Relaxed structures from a DFT study of an O vacancy near the interface of amorphous SiO2 on amorphous InGaZnO4

They can include metastable forms and reference structures, such as a clean host or a free molecule. Learned potentials proposed many of the starting structures, and made any amorphous part.

A periodic cell (Ga20In20O149Si35Zn20, charge +2), relaxed in HSE06:
244
Lattice="11 0 0 0 11 0 0 0 26.3236" pbc="T T T"
Si 9.367 10.21 0.086
O 9.771 0.707 0.348
O 7.01 4.535 0.294
O 7.689 9.977 0.254
O 4.671 3.787 0.374
O 6.784 1.897 0.495
O 1.629 7.534 0.518
O 2.06 2.514 0.631
Zn 8.953 2.322 0.717
Ga 6.316 0.159 0.763
O 2.15 10.421 0.811
In 5.379 5.802 0.918
O 9.569 6.335 0.867
O 6.573 7.518 1.105
O 10.086 9.204 1.161
Zn 0.396 6.224 1.349
In 8.534 7.869 1.725
Ga 1.125 8.891 1.863
Zn 2.939 3.894 1.965
In 1.936 1.052 2.193
O 9.06 3.352 2.296
O 1.084 4.737 2.359
O 6.086 10.766 2.507
O 4.316 5.381 2.65
O 2.826 8.518 2.844
Zn 4.674 9.399 2.784
Ga 10.719 3.613 2.993
O 0.172 7.473 3.022
O 0.826 10.298 3.131
O 5.992 2.839 3.183
O 0.427 1.98 3.305
O 3.547 10.99 3.333
O 3.101 2.561 3.414
Zn 7.858 2.533 3.546
O 8.227 8.591 3.611
Ga 5.555 4.507 3.806
Zn 3.713 7.01 3.756
Zn 7.452 10.322 3.91
In 5.077 1.204 4.046
O 7.014 5.602 3.965
Zn 0.827 5.892 4.19
Ga 2.3 9.916 4.199
O 8.583 0.865 4.26
O 5.202 8.209 4.29
O 10.39 4.521 4.607
In 10.661 0.625 4.687
In 10.025 8.159 4.673
Zn 6.894 7.399 4.859
O 2.534 6.168 4.995
Ga 2.584 2.228 5.173
O 6.187 10.889 5.296
O 1.774 0.574 5.412
In 8.414 4.954 5.42
O 4.787 4.547 5.473
O 7.327 3.156 5.595
O 2.711 9.037 5.72
O 10.61 9.806 5.673
O 8.673 6.981 5.767
O 4.269 1.875 5.908
O 0.269 7.007 6.049
Zn 5.09 9.303 6.01
O 10.132 1.849 6.344
O 1.901 3.581 6.261
Ga 3.212 4.979 6.346
In 7.962 1.264 6.396
Zn 10.898 3.641 6.455
Ga 1.972 7.546 6.533
Ga 5.688 3.526 6.762
O 6.285 7.948 6.97
O 9.458 4.814 7.311
In 2.05 10.498 7.274
O 8.242 10.507 7.426
O 3.057 6.394 7.489
Ga 10.068 6.641 7.472
O 6.157 1.849 7.631
Zn 10.098 9.806 7.553
O 4.283 10.168 7.592
Ga 4.533 0.989 7.659
O 6.628 4.914 7.683
O 4.02 3.885 7.918
Ga 7.58 8.861 7.888
O 2.775 1.27 8.216
O 9.267 8.121 8.234
O 1.613 8.621 8.161
Zn 10.366 1.63 8.377
Zn 5.744 6.655 8.412
O 0.344 10.972 8.447
O 8.502 2.235 8.485
Ga 2.407 3.032 8.475
Ga 7.988 4.044 8.639
O 0.563 3.267 8.705
O 0.405 6.161 8.755
In 2.318 6.973 9.415
Ga 6.827 1.503 9.454
O 4.373 7.673 9.522
O 6.87 9.145 9.58
O 5.052 0.732 9.704
Ga 10.812 4.696 9.658
In 4.781 9.644 9.728
Zn 4.841 4.109 9.831
O 6.638 3.327 9.958
O 8.982 4.897 9.96
Zn 0.908 9.639 9.963
O 3.11 3.042 10.272
O 6.345 6.193 10.415
O 3.555 5.576 10.571
O 2.859 10.125 10.749
O 10.267 10.303 10.818
O 7.692 0.73 10.891
In 8.324 9.648 10.931
In 3.17 1.131 10.961
O 1.379 8.016 11.074
Ga 7.957 5.848 11.231
O 0.609 4.974 11.298
Ga 4.826 6.79 11.298
O 9.807 2.518 11.442
Zn 2.463 4.314 11.589
O 8.988 7.295 11.698
Ga 10.523 0.857 11.775
In 7.782 2.69 11.845
O 1.261 1.442 11.947
O 4.77 8.545 12.076
In 0.145 6.902 12.319
O 5.735 2.456 12.36
Zn 10.79 3.756 12.617
O 7.555 4.656 12.579
In 2.702 8.982 12.69
O 7.562 9.456 12.854
O 3.628 1.051 13.039
O 4.622 5.834 13.065
O 9.928 0.016 13.4
O 2.212 6.999 13.378
O 2.507 4.328 13.492
Si 5.115 1.508 13.552
O 10.268 5.442 13.562
Zn 8.523 7.901 13.567
Ga 5.738 9.194 13.579
Zn 7.902 0.206 13.722
O 10.451 8.373 13.718
O 5.93 0.109 13.761
In 5.889 4.212 13.827
Si 3.155 5.763 13.85
O 1.362 10.212 13.86
In 1.765 1.453 14.002
O 8.272 2.087 13.995
O 10.937 2.595 14.157
Si 10.802 9.868 14.184
O 6.618 7.81 14.527
O 4.044 9.202 14.573
O 5.123 2.521 14.776
Si 9.521 2.517 14.955
Si 9.78 5.432 15.09
O 8.632 6.588 15.29
O 9.178 4.005 15.509
O 6.319 5.251 15.492
O 3.5 5.871 15.463
Si 7.002 6.66 15.598
O 10.31 10.015 15.737
O 2.096 1.7 15.941
O 0.035 5.809 16.02
O 9.73 1.539 16.221
Si 4.057 9.532 16.163
O 5.359 10.447 16.422
O 7.868 10.802 16.514
Si 9.475 0.021 16.691
O 2.771 10.288 16.762
O 4.199 3.706 16.859
Si 3.514 5.126 16.858
O 6.744 7.166 17.128
O 4.28 8.176 17.059
Si 2.449 0.832 17.214
Si 6.483 0.187 17.282
O 6.222 1.788 17.38
O 2.069 5.128 17.533
Si 0.527 5.642 17.522
Si 4.856 2.557 17.793
Si 5.382 7.408 17.921
O 3.74 1.428 18.022
O 4.536 5.888 18.172
O 0.475 7.099 18.215
O 9.888 10.801 18.229
O 1.267 0.846 18.311
O 10.607 4.598 18.336
O 6.495 10.587 18.785
Si 10.877 0.755 19.093
O 5.18 3.441 19.148
O 10.082 2.159 19.23
O 5.807 8.075 19.317
Si 10.428 3.665 19.636
Si 4.568 4.84 19.605
O 2.541 7.951 19.64
Si 0.987 7.476 19.684
Si 5.828 9.627 19.877
O 3.078 4.736 20.132
O 4.26 9.895 20.148
O 0.095 8.634 20.34
O 0.811 3.574 20.474
O 0.169 0.202 20.584
O 9.288 4.314 20.609
O 0.902 6.166 20.624
O 5.403 5.597 20.719
Si 3.287 8.797 20.81
Si 1.697 4.811 20.96
Si 0.598 9.836 21.309
O 6.559 9.815 21.278
O 2.179 9.648 21.6
O 4.046 7.7 21.757
Si 5.02 6.441 22.063
Si 8.921 4.088 22.152
O 7.631 3.126 22.283
O 1.932 4.786 22.535
O 6.47 6.971 22.49
O 10.954 9.72 22.764
Si 6.859 10.36 22.768
O 8.472 10.48 22.813
O 8.983 7.963 22.926
O 10.185 3.473 22.965
O 8.578 5.431 23.025
O 6.414 0.903 23.058
O 4.349 5.473 23.202
Si 7.861 6.877 23.256
Si 9.521 9.427 23.387
Si 7.272 2.173 23.543
Si 2.884 5.01 23.8
O 6.247 9.383 23.862
O 8.722 1.803 24.251
Si 10.124 2.677 24.375
O 6.33 3.029 24.568
O 2.785 3.606 24.627
O 0.593 2.07 24.687
O 2.338 6.281 24.679
O 7.535 6.894 24.854
O 2.865 9.053 25.05
O 9.684 9.538 24.974
O 2.933 0.876 25.089
Si 2.095 2.285 25.336
O 9.758 3.657 25.639
Si 2.757 7.526 25.65
In 6.107 8.487 25.632
In 8.649 5.361 25.718
Si 3.17 10.452 25.862
O 4.321 7.213 26.073
Si 6.091 3.24 26.166
O 4.791 10.323 26.314

A periodic cell (Ga20In20O149Si35Zn20, charge +1, net moment 1 μB), relaxed in HSE06:
244
Lattice="11 0 0 0 11 0 0 0 26.3236" pbc="T T T"
O 4.79 10.323 0.05
O 6.95 4.571 0.123
Si 9.346 10.109 0.099
O 7.659 9.999 0.216
O 9.808 0.577 0.398
O 6.74 1.926 0.506
O 1.643 7.458 0.488
Zn 8.884 2.17 0.567
O 4.669 3.823 0.568
Zn 0.51 5.803 0.61
O 2.249 2.49 0.707
Ga 6.298 0.174 0.755
O 2.152 10.419 0.806
In 5.462 5.84 0.995
O 9.612 6.061 1.029
O 6.736 7.479 1.147
O 10.063 9.065 1.14
In 8.715 7.626 1.903
Ga 1.002 8.743 1.888
Zn 3.043 3.88 1.987
In 1.937 1.006 2.19
O 9.102 3.229 2.164
O 1.102 4.726 2.204
O 6.07 10.786 2.51
O 4.356 5.421 2.713
Zn 4.636 9.396 2.746
O 2.752 8.471 2.845
Ga 10.729 3.61 2.873
O 0.015 7.509 3.081
O 0.779 10.267 3.118
O 6.022 2.843 3.215
O 0.483 2.008 3.317
O 3.161 2.538 3.445
Zn 7.886 2.488 3.425
O 3.528 10.947 3.356
O 8.212 8.566 3.671
Ga 5.579 4.508 3.835
Zn 3.691 7.005 3.781
O 7.041 5.612 3.94
Zn 0.834 5.916 3.896
Zn 7.44 10.307 3.872
In 5.057 1.206 4.032
O 8.577 0.857 4.235
Ga 2.256 9.861 4.17
O 5.172 8.225 4.278
O 10.389 4.53 4.501
In 10.658 0.627 4.652
In 9.996 8.169 4.789
Zn 6.875 7.402 4.858
O 2.439 6.143 4.954
Ga 2.572 2.206 5.168
O 6.197 10.904 5.289
O 1.755 0.564 5.409
In 8.443 4.941 5.38
O 4.782 4.579 5.489
O 7.309 3.183 5.628
O 2.648 9.015 5.716
O 10.577 9.851 5.727
O 8.626 6.955 5.834
O 4.261 1.873 5.917
Zn 5.086 9.321 5.982
O 0.213 7.017 6.12
O 10.115 1.872 6.305
O 1.887 3.555 6.265
Zn 10.893 3.662 6.338
Ga 3.164 4.974 6.301
In 7.934 1.26 6.356
Ga 1.917 7.527 6.526
Ga 5.675 3.532 6.77
O 6.253 7.95 6.961
O 9.463 4.786 7.301
In 2.017 10.491 7.257
O 3.006 6.372 7.465
Ga 10.027 6.628 7.516
O 8.19 10.524 7.457
Ga 4.522 0.981 7.644
O 6.145 1.844 7.633
Zn 10.052 9.84 7.6
O 4.265 10.159 7.564
O 6.598 4.908 7.73
O 4.006 3.881 7.92
Ga 7.551 8.855 7.878
O 2.771 1.252 8.231
O 1.614 8.623 8.191
Zn 10.377 1.661 8.321
O 9.235 8.133 8.266
Zn 5.731 6.637 8.402
O 8.501 2.217 8.476
Ga 2.406 3.021 8.472
O 0.334 10.989 8.452
Ga 7.989 4.021 8.618
O 0.574 3.254 8.737
O 0.367 6.166 8.808
Ga 6.839 1.469 9.433
In 2.303 6.952 9.408
O 4.364 7.64 9.508
O 6.842 9.105 9.579
O 5.058 0.698 9.697
Ga 10.804 4.668 9.672
In 4.757 9.617 9.688
Zn 4.848 4.089 9.816
Zn 0.91 9.611 9.947
O 6.641 3.291 9.962
O 8.969 4.871 9.955
O 3.122 3.023 10.277
O 6.326 6.157 10.434
O 3.53 5.56 10.574
O 2.858 10.096 10.739
O 10.261 10.258 10.807
O 7.699 0.696 10.886
In 3.172 1.103 10.933
In 8.317 9.604 10.905
O 1.376 7.992 11.091
Ga 7.943 5.812 11.231
O 0.59 4.941 11.322
Ga 4.806 6.76 11.3
O 9.802 2.497 11.452
Zn 2.451 4.283 11.587
Ga 10.512 0.826 11.743
O 8.985 7.248 11.706
In 7.773 2.668 11.824
O 1.254 1.402 11.925
O 4.75 8.501 12.081
In 0.139 6.867 12.327
O 5.736 2.427 12.363
Zn 10.775 3.733 12.643
O 7.559 4.625 12.591
In 2.688 8.947 12.68
O 7.548 9.415 12.83
O 3.626 1.019 13.019
O 4.603 5.791 13.077
O 2.199 6.966 13.393
O 9.919 10.986 13.377
Si 5.108 1.474 13.545
O 2.483 4.29 13.492
O 10.289 5.42 13.614
Zn 8.509 7.866 13.565
Ga 5.729 9.162 13.568
Zn 7.894 0.182 13.655
O 10.435 8.344 13.716
O 5.925 0.075 13.753
In 5.883 4.176 13.827
Si 3.134 5.723 13.858
O 1.349 10.181 13.855
In 1.757 1.421 13.973
O 8.259 2.053 13.991
O 10.924 2.555 14.169
Si 10.786 9.842 14.171
O 6.613 7.785 14.527
O 4.041 9.18 14.565
O 5.115 2.483 14.774
Si 9.503 2.478 14.958
Si 9.766 5.4 15.13
O 8.612 6.555 15.308
O 9.161 3.965 15.518
O 6.3 5.225 15.49
O 3.456 5.829 15.478
Si 6.981 6.632 15.603
O 10.288 9.988 15.722
O 2.151 1.694 15.895
O 10.981 5.775 16.112
O 9.704 1.5 16.226
Si 4.05 9.505 16.154
O 5.357 10.407 16.438
O 7.859 10.75 16.568
O 2.764 10.273 16.738
Si 9.464 10.98 16.698
O 4.197 3.679 16.86
Si 3.478 5.083 16.872
O 4.24 8.144 17.046
O 6.704 7.138 17.13
Si 2.466 0.824 17.175
Si 6.469 0.153 17.311
O 6.223 1.76 17.385
O 2.037 5.055 17.559
Si 0.499 5.589 17.603
Si 4.859 2.534 17.795
Si 5.339 7.383 17.919
O 3.747 1.4 18.013
O 1.265 0.859 18.24
O 4.494 5.863 18.176
O 9.917 10.751 18.224
O 0.487 7.04 18.309
O 10.578 4.569 18.442
O 6.449 10.577 18.822
Si 10.912 0.717 19.068
O 5.175 3.424 19.149
O 10.108 2.104 19.24
O 5.753 8.065 19.308
Si 4.56 4.82 19.616
Si 10.41 3.597 19.723
O 2.534 7.941 19.705
Si 0.992 7.43 19.778
Si 5.808 9.598 19.915
O 3.081 4.694 20.171
O 4.251 9.886 20.24
O 0.083 8.58 20.426
O 0.27 0.158 20.532
O 0.804 3.544 20.548
O 9.218 4.128 20.69
O 5.426 5.606 20.684
O 0.939 6.132 20.736
Si 3.281 8.772 20.887
Si 1.719 4.758 21.042
O 6.6 9.716 21.291
Si 0.59 9.818 21.348
O 2.154 9.578 21.703
O 4.074 7.672 21.791
Si 5.085 6.433 22.053
Si 8.915 3.984 22.27
O 7.628 3.04 22.517
O 6.522 6.968 22.479
O 2.021 4.698 22.607
O 8.95 8.03 22.836
O 10.848 9.854 22.754
Si 6.734 10.349 22.785
O 6.123 0.867 22.858
O 10.261 3.464 22.998
O 8.604 5.421 22.98
O 8.336 10.571 22.989
O 4.46 5.431 23.169
Si 7.922 6.869 23.238
Si 9.441 9.477 23.396
Si 6.939 2.059 23.631
Si 3.021 5.01 23.829
O 6.125 9.379 23.891
O 5.915 2.935 24.582
Si 10.633 3.488 24.581
O 3.035 3.65 24.715
O 2.53 6.321 24.661
O 0.775 2.383 24.845
O 7.657 6.906 24.843
O 9.653 9.445 24.979
O 3 0.891 25.097
O 2.902 9.065 25.066
O 10.96 4.967 25.185
O 9.179 3.23 25.306
Si 2.299 2.351 25.413
In 8.752 5.29 25.705
Si 2.844 7.549 25.684
In 6.26 8.457 25.671
Si 3.195 10.46 25.886
Si 6.002 3.257 26.179
O 4.393 7.28 26.188

A periodic cell (Ga20In20O149Si35Zn20), relaxed in HSE06:
244
Lattice="11 0 0 0 11 0 0 0 26.3236" pbc="T T T"
O 4.715 10.347 0.01
Si 9.262 10.119 0.077
O 7.572 9.999 0.166
O 6.644 1.935 0.264
O 9.684 0.594 0.401
O 4.61 3.804 0.458
O 1.531 7.536 0.549
Zn 8.769 2.198 0.557
Zn 0.411 5.844 0.604
Ga 6.226 0.211 0.679
O 2.151 2.527 0.73
O 2.097 10.485 0.816
In 5.371 5.814 0.862
O 9.5 6.076 1.002
O 6.638 7.463 1.067
O 9.959 9.086 1.145
In 8.588 7.641 1.86
Ga 0.905 8.764 1.921
Zn 2.972 3.908 1.97
In 1.886 1.038 2.207
O 9.016 3.249 2.16
O 1.023 4.759 2.189
O 6.027 10.839 2.449
O 4.305 5.424 2.637
Zn 4.599 9.427 2.722
Ga 10.655 3.632 2.849
O 2.704 8.502 2.844
O 10.953 7.522 3.087
O 0.727 10.285 3.126
O 5.975 2.866 3.164
O 0.411 2.034 3.303
O 3.491 10.969 3.347
O 3.104 2.563 3.434
Zn 7.839 2.526 3.471
O 8.143 8.589 3.638
Zn 3.645 7.016 3.731
Ga 5.532 4.536 3.777
Zn 7.391 10.341 3.826
O 6.994 5.635 3.915
Zn 0.779 5.933 3.895
In 5.019 1.235 4.001
O 8.537 0.871 4.238
Ga 2.223 9.88 4.163
O 5.123 8.24 4.252
O 10.329 4.551 4.484
In 10.62 0.644 4.648
Zn 6.824 7.426 4.834
In 9.93 8.195 4.772
O 2.403 6.163 4.926
Ga 2.544 2.227 5.17
O 6.143 10.912 5.246
O 1.724 0.583 5.39
O 4.744 4.601 5.444
In 8.388 4.976 5.374
O 7.283 3.191 5.577
O 2.605 9.038 5.715
O 10.531 9.866 5.717
O 8.566 6.989 5.809
O 4.246 1.909 5.893
Zn 5.054 9.337 5.967
O 0.172 7.042 6.106
O 1.849 3.587 6.239
O 10.097 1.89 6.298
Zn 10.856 3.684 6.31
Ga 3.131 5 6.275
In 7.92 1.28 6.352
Ga 1.876 7.549 6.521
Ga 5.627 3.543 6.728
O 6.218 7.973 6.962
O 9.439 4.817 7.274
In 1.983 10.506 7.252
O 2.976 6.395 7.444
O 8.159 10.537 7.444
Ga 10.015 6.645 7.519
Ga 4.494 0.99 7.634
O 6.117 1.86 7.594
Zn 10.027 9.854 7.596
O 4.24 10.169 7.555
O 6.579 4.923 7.674
O 3.979 3.909 7.894
Ga 7.52 8.87 7.885
O 2.734 1.281 8.152
O 1.588 8.64 8.199
Zn 10.358 1.681 8.327
O 9.211 8.146 8.252
O 0.304 0.003 8.445
O 8.476 2.247 8.431
Zn 5.705 6.64 8.39
Ga 2.39 3.033 8.465
Ga 7.956 4.045 8.596
O 0.559 3.273 8.741
O 0.36 6.181 8.797
Ga 6.795 1.503 9.389
In 2.301 6.977 9.405
O 4.361 7.643 9.502
O 6.845 9.138 9.595
O 5.022 0.726 9.665
Ga 10.786 4.691 9.666
In 4.746 9.63 9.692
Zn 4.823 4.092 9.818
O 6.617 3.317 9.928
O 8.952 4.886 9.921
Zn 0.933 9.641 9.996
O 3.122 3.013 10.253
O 6.316 6.146 10.436
O 3.505 5.56 10.57
O 2.869 10.124 10.744
O 7.667 0.737 10.809
In 8.344 9.719 10.89
O 10.313 10.344 10.853
In 3.173 1.12 11.022
O 1.416 7.984 11.118
Ga 7.949 5.828 11.222
O 0.543 4.962 11.331
Ga 4.798 6.727 11.322
O 9.79 2.496 11.451
Zn 2.381 4.28 11.528
O 9.015 7.239 11.689
In 7.761 2.645 11.81
Ga 10.61 0.886 11.858
O 1.307 1.572 12.008
O 4.763 8.469 12.078
O 5.753 2.486 12.368
In 0.156 6.887 12.366
Zn 10.588 3.824 12.635
O 7.633 4.617 12.575
In 2.72 8.886 12.748
O 7.588 9.481 12.802
O 3.64 1.132 13.087
O 4.601 5.684 13.073
O 9.952 0.027 13.418
O 2.232 6.83 13.427
O 2.486 4.145 13.456
Zn 8.534 7.897 13.522
Ga 5.78 9.184 13.534
Si 5.152 1.535 13.563
O 5.955 0.122 13.681
O 10.298 5.479 13.688
O 10.426 8.368 13.703
Zn 7.932 0.186 13.783
O 1.394 10.109 13.762
In 6.005 4.217 13.903
Si 3.163 5.585 13.91
In 1.94 2.049 14.018
O 8.261 2.086 14.015
Si 10.86 9.859 14.147
O 10.892 2.668 14.165
O 6.717 7.779 14.431
O 4.116 9.199 14.529
O 5.158 2.543 14.797
Si 9.497 2.534 14.986
Si 9.806 5.435 15.225
O 8.709 6.63 15.44
O 9.123 4.01 15.549
O 6.402 5.312 15.522
O 3.502 5.535 15.492
Si 7.064 6.73 15.638
O 10.373 10.009 15.702
O 2.151 1.974 15.99
Si 4.089 9.678 16.09
O 9.745 1.532 16.226
O 0.072 5.649 16.188
O 5.381 10.624 16.286
O 7.895 10.78 16.434
O 2.762 10.473 16.518
Si 9.505 10.991 16.638
Si 3.666 5.057 17.037
O 6.708 7.382 17.068
O 4.293 8.456 17.107
Si 2.481 0.952 17.157
O 4.491 3.704 17.215
Si 6.526 0.166 17.259
O 6.323 1.747 17.514
O 2.161 4.871 17.618
Si 0.638 5.397 17.666
Si 5.311 7.477 17.881
O 4.484 6.106 17.961
O 3.772 1.367 18.061
Si 4.967 2.453 18.086
O 1.255 0.854 18.207
O 9.888 10.712 18.166
O 0.586 6.839 18.406
O 10.691 4.351 18.464
O 6.506 10.448 18.705
Si 10.937 0.565 19.058
O 5.767 8.027 19.345
O 10.149 1.927 19.435
O 5.304 2.894 19.617
O 2.617 8.134 19.579
Si 10.433 3.465 19.786
Si 1.31 7.202 19.787
Si 5.901 9.558 19.898
O 4.381 9.932 20.338
O 1.829 5.818 20.436
O 0.298 10.717 20.365
O 0.749 3.457 20.709
O 9.209 4.09 20.663
O 0.311 8.06 20.737
Si 3.364 8.8 20.858
Si 4.865 3.587 21.007
O 5.244 5.188 20.966
O 3.247 3.57 21.101
Si 1.893 4.425 21.234
O 6.76 9.761 21.237
Si 0.652 9.526 21.376
O 4.053 7.59 21.698
O 2.229 9.523 21.755
Si 4.973 6.326 22.081
Si 8.864 4.006 22.239
O 7.579 3.083 22.491
O 6.414 6.916 22.466
O 6.053 0.914 22.683
O 10.825 9.765 22.72
Si 6.754 10.445 22.724
Si 6.075 2.533 22.798
O 1.725 4.849 22.782
O 8.812 8.111 22.786
O 8.576 5.472 22.919
O 10.171 3.461 23.011
O 8.337 10.689 23.045
Si 7.839 6.9 23.178
O 4.268 5.53 23.335
Si 9.392 9.517 23.376
O 6.093 9.49 23.829
Si 2.813 5.096 23.935
O 5.693 2.945 24.348
Si 10.533 3.483 24.589
O 2.884 3.702 24.766
O 2.324 6.374 24.798
O 7.601 6.955 24.79
O 0.666 2.371 24.872
O 9.621 9.459 24.965
O 2.927 0.949 25.101
O 2.78 9.121 25.078
O 10.864 4.966 25.196
O 9.086 3.233 25.307
Si 2.187 2.383 25.438
In 8.678 5.316 25.642
In 6.185 8.491 25.585
Si 2.726 7.627 25.737
Si 5.884 3.256 25.933
Si 3.116 10.514 25.883
O 6.817 4.59 26.175
O 4.289 7.341 26.179
